Relaxed structures: SrHfZr2N4

In SrHfZr2N4, one Zr atom in 8 (site 2 of 2) was replaced by Ti, Mo or Pb. All runs used one cell of 32 atoms, in which the atoms and the lattice relaxed.

Ti substituting for Zr (site 2 of 2) in SrHfZr2N4 (R3m), 1 in 8, relaxed in r2SCAN:
{"group": "R3m", "cell": {"a": 6.537, "c": 33.506}, "sites": [["Hf", "3a", 0, 0, 0.7454], ["Hf", "9b", 0, 0.5, 0.7453], ["N", "3a", 0, 0, 0.112], ["N", "3a", 0, 0, 0.3731], ["N", "3a", 0, 0, 0.6267], ["N", "3a", 0, 0, 0.8855], ["N", "9b", 0.0001, 0.5, 0.1122], ["N", "9b", 0.009, 0.5045, 0.8868], ["N", "9b", 0.1668, 0.3337, 0.7063], ["N", "9b", 0.1699, 0.3398, 0.9597], ["Sr", "3a", 0, 0, 0.5004], ["Sr", "9b", 0.1677, 0.3355, 0.8338], ["Ti", "3a", 0, 0, 0.2533], ["Zr", "3a", 0, 0, 0.9991], ["Zr", "9b", 0.0022, 0.5011, 0.9987], ["Zr", "9b", 0.1672, 0.3343, 0.5875]]}

Ti substituting for Zr (site 2 of 2) in SrHfZr2N4 (R3m), 1 in 8, relaxed in PBEsol:
{"group": "R3m", "cell": {"a": 6.491, "c": 33.259}, "sites": [["Hf", "3a", 0, 0, 0.2453], ["Hf", "9b", 0, 0.5, 0.2453], ["N", "3a", 0, 0, 0.1268], ["N", "3a", 0, 0, 0.3854], ["N", "3a", 0, 0, 0.6123], ["N", "3a", 0, 0, 0.8728], ["N", "9b", 0.0001, 0.5001, 0.6126], ["N", "9b", 0.0106, 0.5053, 0.3868], ["N", "9b", 0.1669, 0.3338, 0.206], ["N", "9b", 0.1699, 0.3399, 0.4597], ["Sr", "3a", 0, 0, 0.0004], ["Sr", "9b", 0.1676, 0.3353, 0.3337], ["Ti", "3a", 0, 0, 0.753], ["Zr", "3a", 0, 0, 0.4992], ["Zr", "9b", 0.0019, 0.501, 0.4988], ["Zr", "9b", 0.1672, 0.3344, 0.0875]]}

Mo substituting for Zr (site 2 of 2) in SrHfZr2N4 (R3m), 1 in 8, relaxed in r2SCAN:
{"group": "R3m", "cell": {"a": 6.558, "c": 33.407}, "sites": [["Hf", "3a", 0, 0, 0.2452], ["Hf", "9b", 0.1672, 0.3345, 0.5786], ["Mo", "3a", 0, 0, 0.7613], ["N", "3a", 0, 0, 0.1267], ["N", "3a", 0, 0, 0.3852], ["N", "3a", 0, 0, 0.6118], ["N", "3a", 0, 0, 0.873], ["N", "9b", 0.0132, 0.5066, 0.1276], ["N", "9b", 0.167, 0.334, 0.9453], ["N", "9b", 0.1671, 0.3342, 0.2058], ["N", "9b", 0.1684, 0.3368, 0.7198], ["Sr", "3a", 0, 0, 0.9996], ["Sr", "9b", 0.169, 0.3381, 0.3341], ["Zr", "3a", 0, 0, 0.4982], ["Zr", "9b", 0.0026, 0.5013, 0.753], ["Zr", "9b", 0.0091, 0.5046, 0.4977]]}

Mo substituting for Zr (site 2 of 2) in SrHfZr2N4 (R3m), 1 in 8, relaxed in PBEsol:
{"group": "R3m", "cell": {"a": 6.504, "c": 33.168}, "sites": [["Hf", "3a", 0, 0, 0.7548], ["Hf", "9b", 0.001, 0.5005, 0.7548], ["Mo", "3a", 0, 0, 0.2404], ["N", "3a", 0, 0, 0.1273], ["N", "3a", 0, 0, 0.3879], ["N", "3a", 0, 0, 0.6148], ["N", "3a", 0, 0, 0.8733], ["N", "9b", 0.0005, 0.5003, 0.3876], ["N", "9b", 0.0009, 0.5004, 0.1277], ["N", "9b", 0.1673, 0.3345, 0.9469], ["N", "9b", 0.1708, 0.3415, 0.2061], ["Sr", "3a", 0, 0, 0], ["Sr", "9b", 0.0043, 0.5021, 0.9994], ["Zr", "3a", 0, 0, 0.5019], ["Zr", "9b", 0.1674, 0.3347, 0.58], ["Zr", "9b", 0.1702, 0.3404, 0.8353]]}

Pb substituting for Zr (site 2 of 2) in SrHfZr2N4 (R3m), 1 in 8, relaxed in r2SCAN:
{"group": "R3m", "cell": {"a": 6.648, "c": 33.757}, "sites": [["Hf", "3a", 0, 0, 0.2454], ["Hf", "9b", 0.1669, 0.3338, 0.5786], ["N", "3a", 0, 0, 0.1273], ["N", "3a", 0, 0, 0.3867], ["N", "3a", 0, 0, 0.6123], ["N", "3a", 0, 0, 0.8734], ["N", "9b", 0.0041, 0.5021, 0.8735], ["N", "9b", 0.023, 0.5115, 0.1313], ["N", "9b", 0.1672, 0.3344, 0.945], ["N", "9b", 0.1833, 0.3666, 0.7168], ["Pb", "3a", 0, 0, 0.7499], ["Sr", "3a", 0, 0, 0.9973], ["Sr", "9b", 0.0019, 0.501, 0.9993], ["Zr", "3a", 0, 0, 0.5013], ["Zr", "9b", 0.0015, 0.5007, 0.5], ["Zr", "9b", 0.0058, 0.5029, 0.7531]]}

Pb substituting for Zr (site 2 of 2) in SrHfZr2N4 (R3m), 1 in 8, relaxed in PBEsol:
{"group": "R3m", "cell": {"a": 6.601, "c": 33.496}, "sites": [["Hf", "3a", 0, 0, 0.7453], ["Hf", "9b", 0.1667, 0.3335, 0.0786], ["N", "3a", 0, 0, 0.1127], ["N", "3a", 0, 0, 0.3731], ["N", "3a", 0, 0, 0.6275], ["N", "3a", 0, 0, 0.8867], ["N", "9b", 0.0031, 0.5016, 0.3733], ["N", "9b", 0.0201, 0.51, 0.631], ["N", "9b", 0.1672, 0.3343, 0.4453], ["N", "9b", 0.1839, 0.3677, 0.2167], ["Pb", "3a", 0, 0, 0.2496], ["Sr", "3a", 0, 0, 0.4972], ["Sr", "9b", 0.0023, 0.5011, 0.4992], ["Zr", "3a", 0, 0, 0.0015], ["Zr", "9b", 0.0008, 0.5004, 0.0001], ["Zr", "9b", 0.0053, 0.5027, 0.2533]]}
